Relaxed structures: ThNAt

Sheets with different numbers of (001) layers were taken from layered ThNAt, stacked as in the bulk. Indices refer to the conventional cell of the ordered crystal (P4/nmm). Each sheet stands free in vacuum, and its atoms and in-plane lattice relaxed.

A sheet of ThNAt (P4/nmm), 1 layer, relaxed in r2SCAN+D3(BJ):
6
Lattice="4.1319 0 0 0 4.1319 0 0 0 19.5276" pbc="T T F"
At 2.066 0 6.522
Th 0 2.066 8.637
N 0 0 9.764
N 2.066 2.066 9.764
Th 2.066 0 10.89
At 0 2.066 13.005

A sheet of ThNAt (P4/nmm), 1 layer, relaxed in rVV10:
6
Lattice="4.1693 0 0 0 4.1693 0 0 0 19.5276" pbc="T T F"
At 2.085 0 6.481
Th 0 2.085 8.625
N 0 0 9.764
N 2.085 2.085 9.764
Th 2.085 0 10.903
At 0 2.085 13.047

A sheet of ThNAt (P4/nmm), 2 layers, relaxed in r2SCAN+D3(BJ):
12
Lattice="4.1332 0 0 0 4.1332 0 0 0 29.1702" pbc="T T F"
At 2.067 0 6.503
Th 0 2.067 8.617
N 0 0 9.742
N 2.067 2.067 9.742
Th 2.067 0 10.867
At 0 2.067 12.968
At 2.067 0 16.202
Th 0 2.067 18.303
N 0 0 19.428
N 2.067 2.067 19.428
Th 2.067 0 20.553
At 0 2.067 22.667

A sheet of ThNAt (P4/nmm), 2 layers, relaxed in rVV10:
12
Lattice="4.1736 0 0 0 4.1736 0 0 0 29.1702" pbc="T T F"
At 2.087 0 6.48
Th 0 2.087 8.621
N 0 0 9.759
N 2.087 2.087 9.759
Th 2.087 0 10.895
At 0 2.087 13.027
At 2.087 0 16.143
Th 0 2.087 18.275
N 0 0 19.411
N 2.087 2.087 19.411
Th 2.087 0 20.549
At 0 2.087 22.691

A sheet of ThNAt (P4/nmm), 3 layers, relaxed in r2SCAN+D3(BJ):
18
Lattice="4.1338 0 0 0 4.1338 0 0 0 38.8128" pbc="T T F"
At 2.067 0 6.499
Th 0 2.067 8.612
N 0 0 9.737
N 2.067 2.067 9.737
Th 2.067 0 10.862
At 0 2.067 12.962
At 2.067 0 16.184
Th 0 2.067 18.282
N 0 0 19.406
N 2.067 2.067 19.406
Th 2.067 0 20.531
At 0 2.067 22.629
At 2.067 0 25.851
Th 0 2.067 27.951
N 0 0 29.076
N 2.067 2.067 29.076
Th 2.067 0 30.201
At 0 2.067 32.314

A sheet of ThNAt (P4/nmm), 3 layers, relaxed in rVV10:
18
Lattice="4.1751 0 0 0 4.1751 0 0 0 38.8128" pbc="T T F"
At 2.088 0 6.484
Th 0 2.088 8.624
N 0 0 9.762
N 2.088 2.088 9.762
Th 2.088 0 10.898
At 0 2.088 13.028
At 2.088 0 16.14
Th 0 2.088 18.27
N 0 0 19.406
N 2.088 2.088 19.406
Th 2.088 0 20.543
At 0 2.088 22.673
At 2.088 0 25.785
Th 0 2.088 27.915
N 0 0 29.051
N 2.088 2.088 29.051
Th 2.088 0 30.188
At 0 2.088 32.329
